Relaxed surfaces of LiCuO (I4/mmm)

Miller indices refer to the conventional cell with roughly a = 8.4 Å, c = 3.7 Å. A slab's termination, or an adsorbate's site, needn't be the most stable one. Unless it was free, the lattice is the bulk crystal's, which may come from another functional.

A (110) slab (8 Cu, 8 Li and 8 O atoms), relaxed in PBEsol:
24
Lattice="3.8362 0 0 1.9181 5.9066 0 0 0 24.1768" pbc="T T F"
Li 3.836 2.15 7.141
Li 1.918 3.757 7.141
Cu 1.918 0 7.326
O 1.918 1.814 7.289
O 3.836 4.093 7.289
Cu 1.918 1.872 9.133
Cu 3.837 4.034 9.133
Cu 1.918 0 11.024
O 1.918 1.83 10.965
O 3.836 4.076 10.965
Li 3.836 2.068 11.199
Li 1.918 3.839 11.199
Li 1.918 2.068 12.978
Li 3.836 3.839 12.978
Cu 0 0 13.153
O 3.836 1.83 13.212
O 1.918 4.076 13.212
Cu 3.836 1.872 15.044
Cu 1.918 4.034 15.044
Cu 0 0 16.851
O 3.836 1.814 16.887
O 1.918 4.093 16.887
Li 1.918 2.15 17.036
Li 3.836 3.757 17.036

A (001) slab (24 Cu, 24 Li and 24 O atoms), relaxed in PBEsol:
72
Lattice="8.3532 0 0 0 8.3532 0 0 0 23.7305" pbc="T T F"
O 2.601 0 7.057
O 5.752 0 7.057
Li 4.177 1.151 7.108
Cu 1.306 1.306 7.078
Cu 7.048 1.306 7.078
O 0 2.601 7.057
Li 1.151 4.177 7.108
Li 7.202 4.177 7.108
O 0 5.752 7.057
Cu 1.306 7.048 7.078
Cu 7.048 7.048 7.078
Li 4.177 7.202 7.108
Li 2.89 0 8.99
Li 5.463 0 8.99
O 4.177 1.588 8.98
Cu 2.843 2.843 8.981
Cu 5.51 2.843 8.981
Li 0 2.89 8.99
O 1.588 4.177 8.98
O 6.766 4.177 8.98
Li 0 5.463 8.99
Cu 2.843 5.51 8.981
Cu 5.51 5.51 8.981
O 4.177 6.766 8.98
O 2.588 0 10.911
O 5.765 0 10.911
Cu 1.329 1.329 10.915
Li 4.177 1.253 10.902
Cu 7.024 1.329 10.915
O 0 2.588 10.911
Li 1.253 4.177 10.902
Li 7.1 4.177 10.902
O 0 5.765 10.911
Cu 1.329 7.024 10.915
Cu 7.024 7.024 10.915
Li 4.177 7.1 10.902
Li 2.924 0 12.829
Li 5.429 0 12.829
O 4.177 1.589 12.82
Cu 2.848 2.848 12.815
Cu 5.506 2.848 12.815
Li 0 2.924 12.829
O 1.589 4.177 12.82
O 6.764 4.177 12.82
Li 0 5.429 12.829
Cu 2.848 5.506 12.815
Cu 5.506 5.506 12.815
O 4.177 6.764 12.82
Cu 1.334 1.334 14.75
Li 4.177 1.286 14.74
Cu 7.02 1.334 14.75
Li 1.286 4.177 14.74
Li 7.067 4.177 14.74
Cu 1.334 7.02 14.75
Cu 7.02 7.02 14.75
Li 4.177 7.067 14.74
O 2.589 0 14.75
O 5.764 0 14.75
O 0 2.589 14.75
O 0 5.764 14.75
Li 3.026 0 16.622
Li 5.328 0 16.622
Li 0 3.026 16.622
Li 0 5.328 16.622
O 4.177 1.576 16.674
Cu 2.871 2.871 16.652
Cu 5.482 2.871 16.652
O 1.576 4.177 16.674
O 6.777 4.177 16.674
Cu 2.871 5.482 16.652
Cu 5.482 5.482 16.652
O 4.177 6.777 16.674
